Relaxed structures: Im-3m V(100) on Fm-3m TiN(100)

5 cells of V(100) on 5 of TiN(100), with [021] along [01-3]; the film is strained by +0.5% and +0.5% in the plane and −0.4% along its normal. The learned potential PET-MAD placed the film on the substrate, for up to three pairs of terminations. DFT then relaxed up to 6 Å on each side of the interface, with the rest of the substrate held and the rest of the film rigid, and the same atoms of each slab alone.

The interface (N30Ti30V40), relaxed in r2SCAN+rVV10:
100
Lattice="2.9929 5.9858 0 -5.9858 2.9929 0 0 0 36" pbc="T T F"
N -5.984 2.993 6.576
N -2.991 2.993 6.576
N 0.001 2.993 6.576
N -2.991 5.985 6.576
N 0.001 5.985 6.576
Ti -1.496 1.494 6.759
Ti -4.489 4.487 6.759
Ti -1.496 4.487 6.759
Ti 1.497 4.487 6.759
Ti -1.496 7.48 6.759
N -1.497 1.495 8.739
N -4.49 4.488 8.739
N -1.497 4.488 8.739
N 1.496 4.488 8.739
N -1.497 7.481 8.739
Ti -2.995 2.991 8.76
Ti -0.002 2.991 8.76
Ti -2.995 5.984 8.76
Ti -0.002 5.984 8.76
Ti 2.991 5.984 8.76
Ti -1.499 1.496 10.84
Ti -4.492 4.489 10.84
Ti -1.499 4.489 10.84
Ti 1.494 4.489 10.84
Ti -1.499 7.482 10.84
N -2.993 2.992 10.869
N 0 2.992 10.869
N -2.993 5.984 10.869
N 0 5.985 10.869
N 2.992 5.984 10.869
N -1.499 1.496 12.962
Ti -2.993 2.992 12.975
Ti 0.011 2.995 12.964
N -4.489 4.488 12.962
N -1.498 4.487 12.962
N 1.496 4.489 12.959
Ti -2.997 5.996 12.964
Ti 0.002 5.973 12.964
Ti 2.981 5.982 12.965
N -1.497 7.483 12.962
N -0.002 0.001 15.083
Ti -1.492 1.512 15.095
N -2.993 2.993 15.066
N 0.001 2.992 15.084
Ti -4.495 4.474 15.095
Ti -1.513 4.495 15.095
Ti 1.496 4.49 15.068
N -2.993 5.988 15.083
N -0.001 5.984 15.083
Ti -1.482 7.476 15.095
Ti -2.992 2.993 17.104
N -1.488 1.526 17.183
Ti 0.03 3.009 17.157
N -4.497 4.459 17.183
N -1.526 4.497 17.183
N 1.497 4.49 17.242
Ti -3.008 6.015 17.155
Ti 0.015 5.955 17.155
Ti 2.963 5.971 17.153
N -1.467 7.474 17.182
V -1.138 2.025 19.128
V -4.847 3.958 19.127
V -2.027 4.849 19.128
V -0.967 7.126 19.126
V 1.506 4.494 19.27
V -2.987 2.996 20.651
V -0.534 4.727 20.729
V -4.719 5.445 20.728
V 1.742 6.528 20.735
V -2.444 7.245 20.735
V 1.508 4.491 22.122
V -0.926 2.626 22.206
V -5.034 3.366 22.206
V -2.61 5.049 22.206
V -0.358 6.927 22.206
V -1.181 0.622 23.667
V -2.976 2.999 23.67
V -0.598 4.793 23.667
V -4.77 5.376 23.667
V -2.359 7.189 23.667
V -0.878 2.702 25.132
V -5.068 3.3 25.132
V 1.516 4.498 25.132
V -2.674 5.096 25.132
V -0.279 6.892 25.132
V -1.178 0.606 26.652
V -2.974 3.001 26.652
V -0.58 4.796 26.652
V -4.77 5.395 26.652
V -2.375 7.191 26.652
V -0.88 2.699 28.145
V -5.07 3.297 28.145
V 1.514 4.495 28.145
V -2.676 5.093 28.145
V -0.282 6.889 28.145
V -1.181 0.602 29.471
V -2.977 2.996 29.471
V -0.583 4.792 29.471
V -4.773 5.391 29.471
V -2.378 7.186 29.471

The strained slab of Im-3m V(100) alone (V40), relaxed in r2SCAN+rVV10:
40
Lattice="2.9929 5.9858 0 -5.9858 2.9929 0 0 0 24" pbc="T T F"
V -0.879 2.7 6.999
V -5.069 3.298 6.999
V 1.515 4.496 6.999
V -2.675 5.094 6.999
V -0.281 6.89 6.999
V -1.177 0.607 8.279
V -2.973 3.001 8.279
V -0.579 4.796 8.279
V -4.769 5.395 8.279
V -2.374 7.191 8.279
V -0.877 2.703 9.765
V -5.067 3.301 9.765
V 1.518 4.498 9.765
V -2.672 5.097 9.765
V -0.278 6.893 9.765
V -1.174 0.609 11.28
V -2.97 3.003 11.28
V -0.575 4.799 11.28
V -4.765 5.398 11.28
V -2.371 7.193 11.28
V -0.874 2.705 12.717
V -5.064 3.303 12.717
V 1.521 4.5 12.717
V -2.669 5.099 12.717
V -0.275 6.895 12.717
V -1.174 0.609 14.236
V -2.97 3.003 14.236
V -0.575 4.799 14.236
V -4.765 5.398 14.236
V -2.371 7.193 14.236
V -0.876 2.702 15.73
V -5.066 3.3 15.73
V 1.519 4.497 15.73
V -2.671 5.096 15.73
V -0.277 6.892 15.73
V -1.177 0.605 17.056
V -2.973 2.999 17.056
V -0.578 4.795 17.056
V -4.768 5.393 17.056
V -2.374 7.189 17.056
